Relaxed point defects in Ir3Ge2 (Cmcm)

Each is one defect in a periodic cell, named by the atoms that it adds and removes. Nearby atoms may have rearranged, and its site needn't be the most stable one. Unless it was free, the lattice is the bulk crystal's, which may come from another functional.

One interstitial H atom (Ge16HIr24), relaxed in r2SCAN with the lattice free:
41
Lattice="-4.5538 -6.3268 0 -12.1457 0.0016 0 6.0729 -0.0008 -7.8022" pbc="T T T"
Ir -9.101 -4.285 -7.369
Ir -6.08 -4.365 -7.327
Ir -3 -4.363 -7.314
Ir 0.023 -4.352 -7.317
H -8.925 -5.138 -5.86
Ge -4.544 -3.015 -5.86
Ge -7.547 -2.902 -5.86
Ge -1.498 -2.931 -5.86
Ge 1.514 -2.899 -5.86
Ir -4.543 -0.595 -5.86
Ir -7.553 -0.463 -5.86
Ir -1.523 -0.476 -5.86
Ir 1.534 -0.449 -5.86
Ir -6.08 -4.365 -4.393
Ir -3 -4.363 -4.405
Ir 0.023 -4.352 -4.403
Ir -9.101 -4.285 -4.35
Ge -10.6 -6.318 -3.907
Ge -4.544 -6.324 -3.915
Ge -9.081 -0.004 -3.912
Ge -3.032 -0.015 -3.899
Ir -10.609 -1.953 -3.412
Ir -7.562 -1.958 -3.399
Ir -4.554 -1.981 -3.39
Ir -1.497 -1.973 -3.411
Ir -12.127 -5.865 -1.959
Ir -9.093 -5.859 -1.952
Ir -6.054 -5.866 -1.959
Ir -3.02 -5.86 -1.965
Ge -12.129 -3.404 -1.966
Ge -6.056 -3.405 -1.951
Ge -3.019 -3.384 -1.988
Ge -9.091 -3.384 -1.929
Ir -10.626 -1.98 -0.527
Ir -7.57 -1.972 -0.506
Ir -4.536 -1.954 -0.505
Ir -1.49 -1.959 -0.518
Ge -16.673 -6.317 -0.01
Ge -10.617 -6.323 -0.002
Ge -9.105 -0.014 -0.018
Ge -3.008 -0.004 -0.005
